Relaxed surfaces of LiNb8O14 (Pmc21)

Miller indices refer to the conventional cell with roughly a = 5.9 Å, b = 10.3 Å, c = 9.3 Å. A slab's termination, or an adsorbate's site, needn't be the most stable one. Unless it was free, the lattice is the bulk crystal's, which may come from another functional.

A (011) slab (4 Li, 32 Nb and 56 O atoms, net moment 2.9 μB), relaxed in r2SCAN with the first 37 atoms held:
92
Lattice="5.8926 0 0 0 13.8829 0 0 0 28.6346" pbc="T T F"
Nb 1.384 10.19 11.825
Nb 4.508 10.19 11.825
Nb 0 13.735 11.827
O 2.946 11.614 11.865
O 0 11.606 12.277
O 1.443 4.188 12.691
O 4.45 4.188 12.691
Nb 1.384 2.091 12.881
Nb 4.508 2.091 12.881
Nb 2.946 5.571 13.07
O 1.487 6.899 13.207
O 4.406 6.899 13.207
O 1.478 0.035 13.277
O 4.414 0.035 13.277
Nb 0 8.299 13.479
O 1.443 9.809 13.896
O 4.45 9.809 13.896
Li 0 4.403 14.137
Li 0 11.229 14.243
O 2.946 2 14.302
O 0 2.411 14.333
Nb 2.946 0.015 14.655
O 2.946 11.987 14.936
O 2.946 5.024 14.955
Nb 2.946 10.059 15.308
O 2.946 8.088 15.545
O 0 7.796 15.554
O 1.511 0.362 16.036
O 4.382 0.362 16.036
Nb 0 1.767 16.411
O 1.487 10.073 16.643
O 4.406 10.073 16.643
O 1.478 3.194 16.726
O 4.414 3.194 16.726
Nb 2.946 4.568 16.833
Nb 1.376 7.955 16.989
Nb 4.517 7.955 16.989
O 2.946 8.237 6.547
O 2.946 5.438 7.607
Nb 2.946 7.352 7.997
O 2.946 12.603 8.079
O 2.946 2.061 8.402
O 0 1.61 8.691
Nb 2.946 3.892 8.74
O 1.441 7.89 9.058
O 4.451 7.89 9.058
Nb 0 9.381 9.548
Nb 2.946 12.188 9.741
O 1.441 3.849 9.793
O 4.452 3.849 9.793
O 1.49 10.709 9.818
O 4.402 10.709 9.818
Nb 1.376 1.6 10.021
Nb 4.517 1.6 10.021
O 1.487 13.506 10.377
O 4.405 13.506 10.377
O 0 6.013 10.895
O 2.946 5.973 11.089
Nb 0 3.91 11.232
Nb 1.361 7.446 11.153
Nb 4.532 7.446 11.153
O 2.946 1.947 11.439
O 2.946 8.788 11.518
O 1.531 5.935 17.279
O 4.362 5.935 17.279
O 0 12.289 17.729
O 2.946 12.266 17.815
Nb 0 10.184 18.034
Nb 1.346 13.756 18.006
Nb 4.547 13.756 18.006
O 2.946 1.194 18.4
O 2.946 8.234 18.397
Nb 1.425 2.578 18.769
Nb 4.468 2.578 18.769
O 2.946 3.991 18.779
Nb 0 6.043 18.822
O 0 4 19.173
O 1.485 10.482 19.646
O 4.407 10.482 19.646
Nb 2.946 11.843 19.61
Nb 1.387 8.337 19.84
Nb 4.505 8.337 19.84
O 1.387 6.428 20.111
O 4.506 6.428 20.111
O 1.523 13.123 20.11
O 4.369 13.123 20.11
Nb 0 0.669 20.352
O 1.307 2.136 20.686
O 4.585 2.136 20.686
Li 0 10.674 20.889
Li 0 3.49 21.09
O 0 8.797 21.187

A (101) slab (6 Li, 48 Nb and 84 O atoms, net moment 2 μB), relaxed in r2SCAN with the first 62 atoms held:
138
Lattice="10.2577 0 0 0 11.0561 0 0 0 29.7466" pbc="T T F"
Nb 9.31 4.629 11.669
Nb 5.965 10.127 11.688
Nb 3.346 7.396 11.783
O 0.756 3.718 12.243
O 5.114 0.831 12.337
O 5.144 6.345 12.314
O 4.195 9.117 12.325
O 0.005 0.74 12.385
O 5.841 3.428 12.426
O 10.252 6.262 12.376
O 9.219 8.993 12.403
Nb 8.477 10.821 12.888
Nb 4.225 2.452 13.041
Nb 1.781 5.387 13.038
Li 7.615 7.979 13.042
Nb 0.837 8.06 12.99
O 2.55 1.586 13.587
O 7.666 1.575 13.593
O 8.635 4.333 13.553
O 6.8 9.775 13.616
O 1.622 9.901 13.616
O 3.458 4.279 13.667
Nb 3.346 8.862 14.111
Nb 0.948 0.672 14.162
Nb 4.292 6.169 14.181
Nb 6.912 3.438 14.276
O 9.502 10.817 14.736
O 5.114 2.387 14.807
O 6.063 5.159 14.818
O 5.144 7.93 14.83
O 0.005 2.304 14.869
O 1.039 5.035 14.896
O 10.252 7.838 14.878
O 4.417 10.526 14.919
Nb 1.781 6.863 15.381
Nb 8.477 1.43 15.531
Li 2.642 4.021 15.535
Nb 9.421 4.103 15.483
Nb 6.033 9.551 15.534
O 1.622 0.375 16.046
O 3.458 5.817 16.109
O 8.635 5.943 16.109
O 2.591 8.674 16.086
O 7.708 8.684 16.08
O 6.8 0.321 16.16
Nb 6.912 4.905 16.604
Nb 5.965 2.212 16.674
Nb 9.31 7.77 16.655
Nb 3.346 10.536 16.769
O 0.756 6.859 17.229
O 4.195 1.202 17.311
O 5.114 3.972 17.323
O 5.144 9.486 17.3
O 9.219 1.078 17.389
O 0.005 3.88 17.371
O 5.841 6.569 17.412
O 10.252 9.403 17.362
Nb 8.477 2.905 17.874
Nb 0.837 0.145 17.976
Li 7.615 0.064 18.028
Nb 4.225 5.593 18.027
Nb 1.781 8.528 18.024
O 0.857 3.705 6.926
O 4.926 10.204 6.902
O 2.371 6.088 7.615
O 8.982 5.639 7.653
Nb 0.606 5.282 7.956
O 0.294 7.484 8.009
Nb 1.863 2.537 8.101
O 3.612 1.44 8.239
Nb 8.526 7.621 8.192
O 2.247 9.742 8.285
Nb 3.985 10.566 8.291
O 7.763 9.426 8.522
O 8.629 1.192 8.592
Li 7.627 4.894 8.796
O 6.94 6.758 8.814
Nb 3.444 5.513 9.065
Nb 7.066 0.227 9.174
Nb 0.936 8.767 9.303
Nb 4.265 2.985 9.477
O 5.3 4.72 9.564
O 0.952 2.002 9.744
O 6.06 1.954 9.704
O 4.39 7.245 9.832
O 5.114 10.29 9.77
O 10.255 4.921 9.85
O 0.009 10.291 9.924
Nb 1.714 3.886 10.271
Nb 9.326 1.003 10.418
Nb 8.479 9.324 10.51
Nb 6.052 6.493 10.559
O 1.604 8.191 10.942
O 7.699 5.46 11.013
O 2.637 5.587 10.993
O 8.618 2.837 11.062
O 3.286 2.737 11.161
O 6.788 8.221 11.201
Nb 6.89 1.716 11.57
Li 1.52 1.85 11.858
O 6.791 1.874 18.639
O 1.595 1.982 18.605
O 7.707 4.732 18.645
O 2.516 4.752 18.563
O 3.447 7.416 18.636
O 8.547 7.533 18.601
Nb 3.335 0.925 19.087
Nb 0.946 3.776 19.118
Nb 4.286 9.308 19.208
Nb 6.857 6.552 19.358
O 5.196 0.004 19.792
O 9.452 3.04 19.822
O 4.371 2.717 19.934
O 5.006 5.562 19.858
O 10.24 10.913 19.863
O 0.036 5.457 19.964
O 1.004 8.182 19.953
O 6.123 8.305 20.213
Nb 9.463 7.219 20.297
Nb 1.949 10.036 20.445
Li 2.707 7.21 20.452
Nb 6.074 1.535 20.602
Nb 8.419 4.709 20.583
O 1.802 3.479 20.925
O 3.435 8.906 20.996
O 2.597 0.797 21.075
O 6.893 3.451 21.224
O 7.639 0.676 21.285
Nb 9.24 10.727 21.434
Nb 3.347 2.62 21.518
O 8.805 8.847 21.492
Nb 5.715 5.012 21.584
Nb 7.132 7.595 21.718
O 8.781 6.258 21.945
O 5.013 1.514 22.099
O 4.165 4.082 22.417
O 0.039 0.046 22.747
O 5.95 6.462 22.777

A (110) slab (6 Li, 48 Nb and 84 O atoms, net moment 1.9 μB), relaxed in r2SCAN with the first 76 atoms held:
138
Lattice="9.3549 0 0 0 11.8298 0 0 0 31.0391" pbc="T T F"
Li 8.314 2.291 11.726
O 4.631 5.201 11.683
O 9.309 5.175 11.668
O 9.349 8.115 11.674
O 4.659 8.151 11.695
O 0.057 11.098 11.694
O 4.735 11.089 11.689
O 2.317 0.654 12.528
Nb 5.827 0.855 12.497
O 2.292 3.637 12.5
Nb 5.775 3.722 12.548
O 2.423 6.615 12.546
Nb 5.74 9.54 12.493
O 2.139 9.707 12.588
Nb 8.137 6.679 12.66
Nb 3.459 2.216 13.269
O 6.816 11.018 13.341
O 7.101 2.28 13.384
Nb 1.098 5.173 13.381
O 6.969 5.257 13.43
Nb 1.15 8.04 13.432
O 6.994 8.24 13.401
Nb 1.062 11.184 13.437
O 9.337 0.743 14.235
O 9.309 3.694 14.247
Li 3.637 6.603 14.203
O 0.057 9.635 14.24
O 4.735 9.626 14.235
O 4.672 0.779 14.256
O 4.631 3.72 14.261
O 2.423 5.177 15.048
Nb 8.137 5.308 15.046
O 2.438 7.994 15.002
O 2.317 11.054 15.018
Nb 8.312 2.196 15.069
Nb 8.218 8.169 15.103
O 2.482 2.362 15.165
Nb 5.827 11.128 15.206
Nb 1.15 6.661 15.833
O 7.16 3.597 15.874
Nb 3.54 9.62 15.936
Nb 3.459 0.651 15.993
O 7.101 0.782 15.991
Nb 3.635 3.764 15.97
O 6.994 6.735 16.021
O 7.116 9.795 16.037
O 9.309 2.24 16.778
O 4.631 2.265 16.793
O 4.659 5.216 16.804
O 9.349 5.18 16.783
O 0.057 8.163 16.804
O 4.735 8.154 16.799
Li 8.314 11.186 16.836
O 2.292 0.702 17.609
Nb 5.74 6.605 17.602
O 2.317 9.549 17.638
Nb 5.827 9.749 17.607
Nb 5.775 0.787 17.658
O 2.423 3.679 17.655
O 2.139 6.771 17.698
Nb 8.137 3.744 17.77
Nb 3.459 11.11 18.379
Nb 1.098 2.237 18.491
O 6.969 2.322 18.54
Nb 1.15 5.105 18.542
O 6.994 5.305 18.511
O 6.816 8.082 18.451
Nb 1.062 8.249 18.547
O 7.101 11.174 18.493
Li 3.637 3.668 19.313
O 0.057 6.7 19.35
O 4.735 6.691 19.345
O 9.337 9.638 19.344
O 4.631 0.784 19.371
O 9.309 0.759 19.356
O 4.672 9.674 19.365
O 1.088 9.395 7.095
O 1.724 0.826 7.447
O 2.303 6.472 7.472
O 2.123 3.587 7.641
Li 3.434 0.173 8.024
Nb 1.153 7.96 8.335
Nb 0.779 10.904 8.327
Nb 3.146 5.096 8.388
Nb 1.077 2.248 8.509
O 9.009 0.72 8.929
O 9.036 3.615 8.944
O 9.06 6.646 8.892
O 4.535 3.705 9.085
O 4.704 0.793 9.157
O 4.425 6.418 9.204
O 2.3 11.068 9.633
O 2.352 8.035 9.943
O 2.144 2.126 10.03
Nb 5.713 2.252 10.013
O 2.297 5.21 10.039
Nb 8.289 8.274 9.978
Nb 8.353 5.063 10.078
Nb 8.216 11.116 10.196
O 7.177 6.503 10.624
Nb 1.216 9.622 10.633
O 6.923 9.635 10.705
O 7.092 3.738 10.817
Nb 3.58 0.708 10.856
O 7.105 0.946 10.893
Nb 3.491 3.565 10.908
Nb 3.708 6.759 10.907
Nb 8.168 2.395 20.132
O 2.428 5.013 20.146
Nb 8.386 11.03 20.132
O 2.414 2.221 20.222
Nb 8.258 5.251 20.183
O 2.245 8.154 20.334
Nb 5.894 8.167 20.406
O 2.499 11.286 20.415
Nb 3.539 6.673 20.843
O 6.975 0.749 21.001
Nb 3.676 0.897 20.961
Nb 1.035 3.708 21.026
O 6.821 3.833 21.009
Nb 3.612 9.515 21.062
O 7.03 9.754 21.096
O 6.977 6.721 21.406
O 9.102 11.371 21.836
O 0.026 5.166 21.882
O 9.212 2.254 21.954
O 4.359 2.344 22.096
O 4.332 5.24 22.111
O 4.383 11.143 22.147
Nb 5.755 3.711 22.53
Nb 7.824 0.864 22.651
Nb 5.457 6.885 22.712
Nb 5.831 9.829 22.704
Li 8.112 5.786 23.015
O 6.801 2.372 23.398
O 6.402 5.133 23.592
O 6.98 11.317 23.567
O 5.765 8.394 23.944

A (001) slab (4 Li, 32 Nb and 56 O atoms, net moment 0.8 μB), relaxed in r2SCAN with the first 59 atoms held:
92
Lattice="5.8926 0 0 0 10.2577 0 0 0 34.8349" pbc="T T F"
O 2.946 9.502 11.915
O 1.511 1.622 12.092
O 4.382 1.622 12.092
O 0 4.195 12.067
O 1.443 6.8 12.199
O 4.45 6.8 12.199
O 0 9.219 12.214
O 2.946 4.417 12.258
Nb 1.376 3.346 13.235
Nb 4.517 3.346 13.235
Nb 0 0.837 13.316
Nb 2.946 6.033 13.411
Li 0 7.615 13.413
O 2.946 2.591 14.448
O 1.487 5.144 14.407
O 4.406 5.144 14.407
O 2.946 7.708 14.435
O 1.478 10.252 14.51
O 4.414 10.252 14.51
Nb 2.946 9.31 15.515
Nb 1.384 1.781 15.603
Nb 4.508 1.781 15.603
Nb 0 4.292 15.551
O 2.946 0.756 16.592
O 0 6.063 16.745
O 1.511 8.635 16.77
O 4.382 8.635 16.77
O 0 1.039 16.892
O 1.443 3.458 16.876
O 4.45 3.458 16.876
O 2.946 5.841 16.935
Nb 1.376 6.912 17.913
Nb 4.517 6.912 17.913
Nb 0 9.421 17.994
Li 0 2.642 18.09
Nb 2.946 4.225 18.088
O 2.946 2.55 19.113
O 1.487 5.114 19.085
O 4.406 5.114 19.085
O 2.946 7.666 19.125
O 1.478 0.005 19.188
O 4.414 0.005 19.188
Nb 2.946 0.948 20.193
Nb 0 5.965 20.229
Nb 1.384 8.477 20.281
Nb 4.508 8.477 20.281
O 2.946 9.502 21.27
O 1.511 1.622 21.447
O 4.382 1.622 21.447
O 0 4.195 21.422
O 2.946 4.417 21.613
O 1.443 6.8 21.554
O 4.45 6.8 21.554
O 0 9.219 21.569
Nb 1.376 3.346 22.59
Nb 4.517 3.346 22.59
Nb 0 0.837 22.671
Nb 2.946 6.033 22.766
Li 0 7.615 22.767
O 0 5.916 7.406
O 1.306 8.36 7.58
O 4.587 8.36 7.58
O 2.946 5.319 7.836
Nb 1.444 6.732 8.393
Nb 4.448 6.732 8.393
Nb 0 9.374 8.774
Nb 2.946 4.198 9.441
O 2.946 2.373 9.539
O 2.946 7.511 9.77
O 1.497 10.244 9.818
O 4.396 10.244 9.818
O 1.387 5.035 9.92
O 4.506 5.035 9.92
Nb 2.946 0.878 10.947
Nb 0 6.035 10.946
Nb 1.384 8.446 10.889
Nb 4.509 8.446 10.889
O 2.946 2.494 23.781
O 1.499 5.16 23.77
O 4.393 5.16 23.77
O 1.396 10.122 23.767
O 4.497 10.122 23.767
O 2.946 7.565 24.133
Nb 2.946 9.418 24.449
Nb 0 4.187 24.895
Nb 1.389 1.772 25.037
Nb 4.504 1.772 25.037
O 2.946 0.319 25.944
O 0 0.982 26.194
O 1.34 3.376 26.156
O 4.553 3.376 26.156
Li 0 2.614 27.271

A (111) slab (6 Li, 48 Nb and 84 O atoms, net moment 2 μB), relaxed in r2SCAN with the first 64 atoms held:
138
Lattice="11.0561 0 0 3.1406 11.4052 0 0 0 29.092" pbc="T T F"
Li 9.358 10.361 11.792
O 5.204 0.677 11.919
O 5.906 3.658 11.874
Li 2.26 4.799 11.86
O 7.562 9.376 11.952
Nb 6.516 11.203 12.03
O 6.811 6.664 12.083
O 7.935 1.619 12.346
O 8.664 4.512 12.334
O 3.894 7.34 12.286
O 9.408 7.356 12.32
O 4.706 10.166 12.311
O 2.401 1.624 12.359
O 10.479 2.361 12.56
Nb 2.843 9.189 12.595
O 11.52 5.281 12.733
O 12.178 8.188 12.711
O 13.004 11.055 12.698
Nb 6.136 2.107 13.267
Nb 6.801 4.891 13.278
Nb 7.787 7.849 13.342
Nb 8.809 2.936 13.723
O 5.08 5.419 14.137
O 6.521 11.317 14.141
O 4.296 2.54 14.174
O 5.96 8.264 14.24
Nb 4.07 7.289 14.338
Nb 2.469 1.695 14.37
Nb 4.852 10.048 14.408
O 2.309 6.24 14.549
O 7.852 6.277 14.541
O 0.836 0.538 14.593
O 6.359 0.525 14.596
O 1.555 3.387 14.552
O 8.653 9.116 14.565
Nb 12.433 8.171 14.689
Nb 11.744 5.132 14.793
Nb 13.235 10.918 14.778
O 10.769 6.854 14.947
O 9.918 4.169 15.021
O 11.394 9.937 14.997
O 9.161 1.456 15.069
Nb 5.334 3.874 15.372
Nb 7.334 1.911 15.83
Nb 8.027 4.695 15.849
Nb 9.567 10.305 15.783
Li 10.175 2.619 16.345
Li 6.218 8.181 16.276
O 2.765 1.478 16.359
O 4.422 7.197 16.436
O 5.204 9.903 16.403
Nb 3.376 9.024 16.515
O 3.67 4.484 16.567
O 5.523 2.332 16.819
O 6.267 5.177 16.804
O 11.809 5.16 16.771
O 12.622 7.986 16.795
O 7.935 10.844 16.831
O 13.457 10.85 16.843
O 7.338 0.182 17.044
Nb 10.759 7.009 17.079
O 8.38 3.102 17.218
O 9.037 6.009 17.195
O 9.864 8.875 17.182
O 9.22 5.838 7.513
O 10.524 9.13 7.67
O 12.043 6.702 8.035
O 11.274 3.719 8.055
Nb 10.193 7.095 8.503
Nb 9.569 4.292 8.735
O 3.023 1.648 8.943
Nb 12.044 5.134 9.168
Nb 10.834 9.999 9.24
O 5.655 2.498 9.273
O 8.387 7.669 9.524
O 7.543 4.758 9.551
Nb 4.486 0.683 9.819
O 4.531 5.444 9.768
O 9.115 10.494 9.84
O 8.791 0.008 9.881
O 5.459 8.292 9.945
Nb 5.862 4.108 10.029
Nb 7.208 9.39 9.965
O 9.532 2.698 10.133
O 0.412 0.539 10.219
O 11.059 8.49 10.241
O 2.918 8.919 10.271
Nb 4.676 10.213 10.296
Nb 1.914 1.741 10.44
Nb 3.813 7.241 10.43
O 2.069 6.303 10.635
O 1.401 3.636 10.705
Nb 8.576 6.168 10.818
Nb 10.476 4.137 11.338
Nb 9.527 1.133 11.355
Nb 11.188 6.826 11.398
Nb 3.661 2.666 17.809
Nb 4.579 5.662 17.784
Nb 6.167 11.317 17.806
Nb 5.65 0.728 18.169
O 1.839 3.185 18.533
O 2.782 6.061 18.712
O 3.37 9.144 18.728
Nb 13.505 10.833 18.696
Nb 11.928 5.065 18.875
O 6.428 9.703 18.949
O 1.079 0.284 18.972
O 10.166 4.001 19
O 4.667 4.075 19.025
O 5.349 7.029 19.042
Nb 12.762 7.833 19.019
Nb 9.317 5.947 19.171
O 11.92 9.8 19.198
O 9.555 1.162 19.286
Nb 8.61 2.785 19.28
Nb 10.144 8.693 19.303
O 7.494 4.733 19.38
O 8.243 7.737 19.409
O 6.803 1.897 19.466
O 9.111 10.641 19.511
Nb 2.121 1.798 19.836
Nb 6.526 7.975 20.152
Nb 4.819 2.572 20.447
Nb 7.33 10.867 20.423
Li 6.959 0.387 20.752
O 12.222 5.064 20.775
Li 2.88 5.872 20.792
O 13.004 7.564 20.913
O 8.541 3.146 21.133
Nb 11.097 6.821 21.101
Nb 7.472 4.838 21.226
O 3.058 2.688 21.274
O 9.293 5.766 21.292
O 10.263 8.564 21.285
O 5.133 0.858 21.374
O 6.438 9.44 21.41
O 6.669 6.615 21.47
O 5.876 3.897 21.553

A (011) slab (4 Li, 32 Nb and 56 O atoms, net moment 2.8 μB), relaxed in r2SCAN with the first 34 atoms held:
92
Lattice="5.8926 0 0 0 13.8829 0 0 0 28.252" pbc="T T F"
O 1.443 4.188 11.686
O 4.45 4.188 11.686
Nb 1.384 2.091 11.875
Nb 4.508 2.091 11.875
Nb 2.946 5.571 12.065
O 1.487 6.899 12.201
O 4.406 6.899 12.201
O 1.478 0.035 12.271
O 4.414 0.035 12.271
Nb 0 8.299 12.473
O 1.443 9.809 12.89
O 4.45 9.809 12.89
Li 0 4.403 13.132
Li 0 11.229 13.237
O 2.946 2 13.297
O 0 2.411 13.327
Nb 2.946 0.015 13.649
O 2.946 5.024 13.95
O 2.946 11.987 13.93
Nb 2.946 10.059 14.302
O 0 7.796 14.548
O 2.946 8.088 14.539
O 1.511 0.362 15.03
O 4.382 0.362 15.03
Nb 0 1.767 15.405
O 1.487 10.073 15.638
O 4.406 10.073 15.638
O 1.478 3.194 15.72
O 4.414 3.194 15.72
Nb 2.946 4.568 15.827
Nb 1.376 7.955 15.983
Nb 4.517 7.955 15.983
O 1.511 5.912 16.3
O 4.382 5.912 16.3
O 2.946 1.923 7.44
O 0 1.57 7.651
Nb 2.946 3.746 7.683
O 1.356 8.025 8.234
O 4.537 8.025 8.234
Nb 0 9.457 8.53
O 1.404 3.882 8.705
O 4.488 3.882 8.705
O 1.523 10.857 8.819
O 4.37 10.857 8.819
Nb 1.342 1.661 9.037
Nb 4.551 1.661 9.037
Nb 2.946 12.14 9.296
O 1.546 13.548 9.336
O 4.346 13.548 9.336
O 0 6.041 9.865
Nb 1.423 7.44 10.019
Nb 4.469 7.44 10.019
O 2.946 5.991 10.08
Nb 0 3.943 10.198
O 2.946 1.98 10.447
O 2.946 8.831 10.528
Nb 0 13.782 10.837
Nb 1.37 10.175 10.861
Nb 4.523 10.175 10.861
O 2.946 11.668 11.086
O 0 11.626 11.278
O 0 12.332 16.735
O 2.946 12.415 16.922
Nb 1.4 13.716 17.033
Nb 4.493 13.716 17.033
Nb 0 10.194 17.054
O 2.946 1.231 17.408
O 2.946 8.174 17.415
Nb 0 6.15 17.689
Nb 1.415 2.606 17.771
Nb 4.478 2.606 17.771
O 2.946 4.033 17.812
O 0 4.013 18.152
O 1.439 10.464 18.589
O 4.454 10.464 18.589
Nb 1.376 8.394 18.826
Nb 4.517 8.394 18.826
O 1.491 13.178 19.087
O 4.402 13.178 19.087
O 1.387 6.25 19.196
O 4.505 6.25 19.196
Nb 2.946 11.773 19.158
Nb 0 0.692 19.418
O 1.316 2.146 19.694
O 4.577 2.146 19.694
Li 0 3.503 20.132
Li 0 10.62 20.079
O 0 8.707 20.184
Nb 2.946 6.276 20.311
O 2.946 8.192 20.36
O 2.946 11.403 20.839
O 2.946 5.374 21.784

A (111) slab (6 Li, 48 Nb and 84 O atoms), relaxed in r2SCAN with the first 64 atoms held:
138
Lattice="11.0561 0 0 3.1406 11.4052 0 0 0 29.092" pbc="T T F"
Li 9.358 10.361 11.792
O 5.204 0.677 11.919
O 5.906 3.658 11.874
Li 2.26 4.799 11.86
O 7.562 9.376 11.952
Nb 6.516 11.203 12.03
O 6.811 6.664 12.083
O 7.935 1.619 12.346
O 8.664 4.512 12.334
O 3.894 7.34 12.286
O 9.408 7.356 12.32
O 4.706 10.166 12.311
O 2.401 1.624 12.359
O 10.479 2.361 12.56
Nb 2.843 9.189 12.595
O 11.52 5.281 12.733
O 12.178 8.188 12.711
O 13.004 11.055 12.698
Nb 6.136 2.107 13.267
Nb 6.801 4.891 13.278
Nb 7.787 7.849 13.342
Nb 8.809 2.936 13.723
O 5.08 5.419 14.137
O 6.521 11.317 14.141
O 4.296 2.54 14.174
O 5.96 8.264 14.24
Nb 4.07 7.289 14.338
Nb 2.469 1.695 14.37
Nb 4.852 10.048 14.408
O 2.309 6.24 14.549
O 7.852 6.277 14.541
O 0.836 0.538 14.593
O 6.359 0.525 14.596
O 1.555 3.387 14.552
O 8.653 9.116 14.565
Nb 12.433 8.171 14.689
Nb 11.744 5.132 14.793
Nb 13.235 10.918 14.778
O 10.769 6.854 14.947
O 9.918 4.169 15.021
O 11.394 9.937 14.997
O 9.161 1.456 15.069
Nb 5.334 3.874 15.372
Nb 7.334 1.911 15.83
Nb 8.027 4.695 15.849
Nb 9.567 10.305 15.783
Li 10.175 2.619 16.345
Li 6.218 8.181 16.276
O 2.765 1.478 16.359
O 4.422 7.197 16.436
O 5.204 9.903 16.403
Nb 3.376 9.024 16.515
O 3.67 4.484 16.567
O 5.523 2.332 16.819
O 6.267 5.177 16.804
O 11.809 5.16 16.771
O 12.622 7.986 16.795
O 7.935 10.844 16.831
O 13.457 10.85 16.843
O 7.338 0.182 17.044
Nb 10.759 7.009 17.079
O 8.38 3.102 17.218
O 9.037 6.009 17.195
O 9.864 8.875 17.182
O 8.992 5.884 7.58
O 10.505 9.14 7.651
O 7.127 9.621 7.855
O 11.07 3.703 7.985
Nb 5.939 11.09 8.014
O 11.82 6.699 8.098
O 4.219 10.362 8.178
Nb 10.011 7.191 8.397
O 3.294 1.488 8.615
Nb 9.397 4.279 8.783
O 6.033 2.451 9.03
Nb 11.878 5.043 9.141
Nb 10.841 10.016 9.236
O 8.374 7.674 9.607
O 7.379 4.797 9.727
O 4.561 5.586 9.705
Nb 7.166 9.487 9.833
O 9.133 10.637 9.81
Nb 4.859 1.046 9.948
O 11.971 11.377 9.861
Nb 5.62 4.004 10.026
O 5.417 8.414 10.042
O 9.417 2.732 10.152
O 10.975 8.501 10.234
Nb 4.502 10.381 10.151
O 2.844 8.951 10.342
Nb 2.201 1.731 10.358
Nb 3.812 7.291 10.432
O 0.376 0.757 10.507
O 3.952 2.889 10.474
O 1.245 3.586 10.606
O 2.02 6.32 10.557
Nb 8.52 6.173 10.854
Nb 9.614 1.138 11.344
Nb 10.453 4.124 11.328
Nb 11.174 6.83 11.403
Nb 6.134 11.352 17.737
Nb 3.676 2.672 17.799
Nb 4.579 5.612 17.804
Nb 5.632 0.728 18.181
O 1.896 3.171 18.578
O 2.793 6.102 18.635
O 3.369 9.222 18.738
O 6.523 9.563 18.673
Nb 13.48 10.939 18.703
O 1.093 0.307 18.834
Nb 11.965 5.047 18.835
O 10.263 3.891 18.977
Nb 12.799 7.897 18.964
Nb 8.532 2.844 19.094
O 4.699 4.068 19.052
O 11.916 9.826 19.172
Nb 9.387 5.762 19.304
O 5.329 6.841 19.34
Nb 10.2 8.699 19.328
O 9.555 1.152 19.497
O 9.143 10.592 19.469
O 6.84 1.882 19.56
O 8.303 7.589 19.568
O 7.819 4.372 19.765
Nb 6.552 8.164 19.844
Nb 2.213 1.726 19.855
Nb 4.833 2.366 20.349
Nb 7.422 11.008 20.376
Li 3.12 5.925 20.573
Li 7.017 0.297 20.735
O 12.427 5.107 20.75
O 2.114 7.587 20.845
O 9.663 5.862 21.224
Nb 11.368 6.739 21.205
O 10.397 8.471 21.22
O 3.131 2.694 21.26
O 6.496 9.327 21.3
O 5.283 0.761 21.533
